Relaxed structures: I4/mmm RbAgO(100) on Fd-3m Si(111)

2 cells of RbAgO(100) on 9 of Si(111), with [01-1] along [10-1]; the film is strained by +0.3% and +0.1% in the plane and −0.1% along its normal. The learned potential PET-MAD placed the film on the substrate, for up to three pairs of terminations. DFT then relaxed up to 6 Å on each side of the interface, with the rest of the substrate held and the rest of the film rigid, and the same atoms of each slab alone.

The interface (32 Ag, 9 H, 32 O, 32 Rb and 144 Si atoms), relaxed in r2SCAN+rVV10:
249
Lattice="11.5209 0 0 -5.7604 9.9774 0 0 0 60.48" pbc="T T F"
H 0.012 0.006 7.009
H 3.852 0.006 7.009
H 7.692 0.006 7.009
H -1.909 3.332 7.009
H 1.932 3.332 7.009
H 5.772 3.332 7.009
H -3.829 6.657 7.009
H 0.012 6.657 7.009
H 3.852 6.657 7.009
Si 0.009 0.004 8.503
Si 3.849 0.004 8.503
Si 7.689 0.004 8.503
Si -1.911 3.33 8.503
Si 1.929 3.33 8.503
Si 5.769 3.33 8.503
Si -3.832 6.656 8.503
Si 0.009 6.656 8.503
Si 3.849 6.656 8.503
Si 1.928 1.111 9.259
Si 5.768 1.111 9.259
Si 9.608 1.111 9.259
Si 0.008 4.437 9.259
Si 3.848 4.437 9.259
Si 7.688 4.437 9.259
Si -1.912 7.763 9.259
Si 1.928 7.763 9.259
Si 5.768 7.763 9.259
Si 1.929 1.112 11.608
Si 5.77 1.112 11.608
Si 9.61 1.112 11.608
Si 0.009 4.438 11.608
Si 3.85 4.438 11.608
Si 7.69 4.438 11.608
Si -1.911 7.764 11.608
Si 1.929 7.764 11.608
Si 5.77 7.764 11.608
Si 0.01 2.22 12.388
Si 3.85 2.22 12.388
Si 7.69 2.22 12.388
Si -1.91 5.546 12.388
Si 1.93 5.546 12.388
Si 5.77 5.546 12.388
Si -3.831 8.872 12.388
Si 0.01 8.872 12.388
Si 3.85 8.872 12.388
Si 0 2.217 14.735
Si 3.84 2.217 14.735
Si 7.681 2.217 14.735
Si -1.92 5.543 14.735
Si 1.92 5.543 14.735
Si 5.76 5.543 14.735
Si -3.84 8.869 14.735
Si 0 8.869 14.735
Si 3.84 8.869 14.735
Si 0 0 15.518
Si 3.84 0 15.518
Si 7.681 0 15.518
Si -1.92 3.326 15.518
Si 1.92 3.326 15.518
Si 5.76 3.326 15.518
Si -3.84 6.652 15.518
Si 0 6.652 15.518
Si 3.84 6.652 15.518
Si 0 0 17.87
Si 3.84 0 17.87
Si 7.681 0 17.87
Si -1.92 3.326 17.87
Si 1.92 3.326 17.87
Si 5.76 3.326 17.87
Si -3.84 6.652 17.87
Si 0 6.652 17.87
Si 3.84 6.652 17.87
Si 1.92 1.109 18.654
Si 5.76 1.109 18.654
Si 9.601 1.109 18.654
Si 0 4.434 18.654
Si 3.84 4.434 18.654
Si 7.681 4.434 18.654
Si -1.92 7.76 18.654
Si 1.92 7.76 18.654
Si 5.76 7.76 18.654
Si 1.92 1.109 21.006
Si 5.76 1.109 21.006
Si 9.601 1.109 21.006
Si 0 4.434 21.006
Si 3.84 4.434 21.006
Si 7.681 4.434 21.006
Si -1.92 7.76 21.006
Si 1.92 7.76 21.006
Si 5.76 7.76 21.006
Si 0 2.217 21.79
Si 3.84 2.217 21.79
Si 7.681 2.217 21.79
Si -1.92 5.543 21.79
Si 1.92 5.543 21.79
Si 5.76 5.543 21.79
Si -3.84 8.869 21.79
Si 0 8.869 21.79
Si 3.84 8.869 21.79
Si 0 2.217 24.141
Si 3.84 2.217 24.141
Si 7.681 2.217 24.141
Si -1.92 5.543 24.141
Si 1.92 5.543 24.141
Si 5.76 5.543 24.141
Si -3.84 8.869 24.141
Si 0 8.869 24.141
Si 3.84 8.869 24.141
Si 0 0 24.925
Si 3.84 0 24.925
Si 7.681 0 24.925
Si -1.92 3.326 24.925
Si 1.92 3.326 24.925
Si 5.76 3.326 24.925
Si -3.84 6.652 24.925
Si 0 6.652 24.925
Si 3.84 6.652 24.925
Si 3.85 0.005 27.271
Si 11.518 0 27.279
Si 1.936 3.316 27.292
Si 5.76 3.345 27.306
Si 9.604 3.309 27.28
Si 0.012 6.644 27.263
Si 3.852 6.63 27.292
Si 7.682 6.637 27.265
Si 1.922 9.97 27.284
Si 0.003 4.42 28.031
Si -1.91 7.759 27.997
Si 1.919 7.752 28.048
Si 5.777 7.755 28.037
Si 1.917 1.093 28.068
Si 5.768 1.106 28.058
Si 9.604 1.101 28.097
Si 7.701 4.438 28.078
Si 3.839 4.434 28.155
Si -1.91 7.707 30.348
Si 5.796 1.192 30.437
Si 7.766 4.395 30.448
Si 0.05 4.483 30.393
Si 2.006 7.684 30.424
Si 5.79 7.776 30.387
Si 2.025 1.032 30.453
Si 9.555 1.052 30.497
Si 3.765 4.403 30.569
Si 0.037 2.201 30.705
Si 0.049 8.875 30.7
Si 5.774 5.513 30.89
Si 7.696 2.225 31.349
Si -1.845 5.553 31.309
Si -3.777 8.77 31.303
Si 3.877 8.804 31.274
Si 3.871 2.191 31.358
Si 1.878 5.549 31.426
O -1.749 5.726 32.888
O -3.732 8.64 32.897
Ag 3.841 8.184 33.538
Ag 3.614 1.692 33.635
Ag 7.086 2.712 33.568
Ag 0.84 5.838 33.551
Rb 0.436 0.527 33.857
Rb 7.47 6.129 34.115
Rb -1.393 8.381 34.689
Rb 4.284 5.015 35.023
O 6.429 3.342 35.403
Rb 7.74 0.115 35.462
O 2.884 1.13 35.473
O 0.17 6.159 35.504
O 3.801 7.723 35.532
Rb 1.341 3.486 35.737
Ag 7.858 3.801 36.739
Ag -1.177 5.311 36.743
Ag 5.082 8.582 36.807
Ag 1.774 0.191 36.866
Rb 4.828 1.975 37.209
Rb 1.905 6.958 37.354
O 3.291 4.414 37.478
O 0.421 9.429 37.481
O -2.354 4.417 38.174
O -5.248 9.382 38.254
Rb -1.021 1.911 38.501
Rb -3.856 6.882 38.502
Ag 7.454 0.176 38.901
Ag 2.054 3.669 38.904
Ag 4.574 5.165 38.901
Ag -0.826 8.658 38.904
Rb 2.039 0.332 40.349
O 8.701 0.921 40.346
O 0.802 2.931 40.349
Rb 7.465 3.515 40.345
Rb -0.841 5.321 40.349
O 5.821 5.91 40.346
O -2.078 7.92 40.349
Rb 4.585 8.504 40.345
Ag 7.451 0.184 41.793
Ag 2.051 3.669 41.794
Ag 4.571 5.173 41.793
Ag -0.829 8.658 41.794
Rb -1.008 1.921 42.216
Rb -3.888 6.91 42.216
O -2.445 4.414 42.452
O -5.326 9.403 42.452
O 3.312 4.421 43.22
O 0.432 9.409 43.22
Rb 4.753 1.925 43.455
Rb 1.873 6.914 43.455
Ag 1.694 0.176 43.879
Ag 7.815 3.669 43.882
Ag -1.187 5.165 43.879
Ag 4.934 8.658 43.882
Rb 7.8 0.332 45.327
O 2.94 0.921 45.323
O 6.563 2.931 45.327
Rb 1.704 3.515 45.323
Rb 4.92 5.321 45.327
O 0.06 5.91 45.323
O 3.683 7.92 45.327
Rb -1.176 8.504 45.323
Ag 1.691 0.184 46.77
Ag 7.811 3.669 46.772
Ag -1.19 5.173 46.77
Ag 4.931 8.658 46.772
Rb 4.752 1.921 47.194
Rb 1.872 6.91 47.194
O 3.313 4.417 47.352
O 0.433 9.405 47.352
O -2.449 4.421 48.217
O -5.33 9.41 48.217
Rb -1.006 1.924 48.513
Rb -3.886 6.913 48.513
Ag 7.447 0.17 48.785
Ag 2.06 3.678 48.789
Ag 4.567 5.159 48.785
Ag -0.82 8.667 48.789
O 8.681 0.891 50.238
O 0.828 2.957 50.243
O 5.8 5.879 50.238
O -2.052 7.945 50.243
Rb 2.035 0.333 50.277
Rb 7.454 3.502 50.259
Rb -0.845 5.322 50.277
Rb 4.574 8.49 50.259
Ag 7.461 0.18 51.709
Ag 2.045 3.681 51.708
Ag 4.58 5.168 51.709
Ag -0.835 8.67 51.708
O 3.311 4.425 53.117
O 0.431 9.414 53.117
Rb 4.748 1.928 53.462
Rb 1.868 6.917 53.462

The strained slab of I4/mmm RbAgO(100) alone (32 Ag, 32 O and 32 Rb atoms), relaxed in r2SCAN+rVV10:
96
Lattice="11.5209 0 0 -5.7604 9.9774 0 0 0 34.56" pbc="T T F"
Rb -0.944 1.901 6.622
Rb -3.829 6.888 6.612
O -2.387 4.398 6.976
O -5.267 9.382 6.975
Ag 1.74 0.134 8.412
Ag 7.888 3.665 8.411
Ag -1.139 5.124 8.412
Ag 5.007 8.651 8.411
Rb 7.887 0.328 9.896
O 2.97 0.851 9.869
O 6.661 2.941 9.867
Rb 1.736 3.46 9.902
Rb 5.013 5.321 9.902
O 0.092 5.838 9.871
O 3.779 7.93 9.868
Rb -1.152 8.444 9.908
Ag 1.738 0.135 11.326
Ag 7.89 3.66 11.324
Ag -1.14 5.121 11.327
Ag 5.008 8.651 11.325
Rb 4.816 1.896 11.597
Rb 1.936 6.885 11.6
O 3.374 4.388 11.92
O 0.493 9.377 11.92
O -2.388 4.392 12.773
O -5.268 9.382 12.773
Rb -0.947 1.898 12.963
Rb -3.827 6.887 12.963
Ag 7.514 0.149 13.364
Ag 2.114 3.642 13.367
Ag 4.634 5.138 13.364
Ag -0.766 8.63 13.367
Rb 2.1 0.305 14.812
O 8.761 0.894 14.808
O 0.863 2.904 14.811
Rb 7.525 3.487 14.808
Rb -0.781 5.293 14.812
O 5.881 5.883 14.808
O -2.018 7.893 14.811
Rb 4.645 8.476 14.808
Ag 7.511 0.157 16.255
Ag 2.111 3.642 16.257
Ag 4.631 5.145 16.255
Ag -0.769 8.63 16.257
Rb -0.948 1.894 16.679
Rb -3.828 6.882 16.679
O -2.385 4.387 16.914
O -5.266 9.376 16.914
O 3.372 4.393 17.683
O 0.492 9.382 17.683
Rb 4.813 1.898 17.918
Rb 1.933 6.886 17.918
Ag 1.754 0.149 18.341
Ag 7.875 3.642 18.344
Ag -1.127 5.138 18.341
Ag 4.995 8.63 18.344
Rb 7.86 0.305 19.79
O 3.001 0.894 19.786
O 6.623 2.904 19.789
Rb 1.764 3.487 19.786
Rb 4.98 5.293 19.79
O 0.12 5.883 19.786
O 3.743 7.893 19.789
Rb -1.116 8.476 19.786
Ag 1.751 0.157 21.233
Ag 7.871 3.642 21.235
Ag -1.129 5.145 21.233
Ag 4.991 8.63 21.235
Rb 4.812 1.894 21.657
Rb 1.932 6.882 21.657
O 3.374 4.389 21.815
O 0.493 9.378 21.815
O -2.389 4.394 22.679
O -5.27 9.382 22.679
Rb -0.946 1.897 22.976
Rb -3.826 6.886 22.976
Ag 7.507 0.143 23.247
Ag 4.627 5.132 23.247
Ag 2.12 3.651 23.252
Ag -0.76 8.64 23.252
Rb 2.095 0.306 24.74
O 8.741 0.863 24.7
O 0.889 2.929 24.706
Rb 7.515 3.474 24.722
Rb -0.785 5.295 24.74
O 5.86 5.852 24.7
O -1.992 7.918 24.706
Rb 4.634 8.463 24.722
Ag 7.521 0.152 26.172
Ag 2.105 3.654 26.171
Ag 4.64 5.141 26.172
Ag -0.775 8.643 26.171
O 3.371 4.398 27.58
O 0.491 9.387 27.58
Rb 4.809 1.901 27.925
Rb 1.928 6.889 27.925
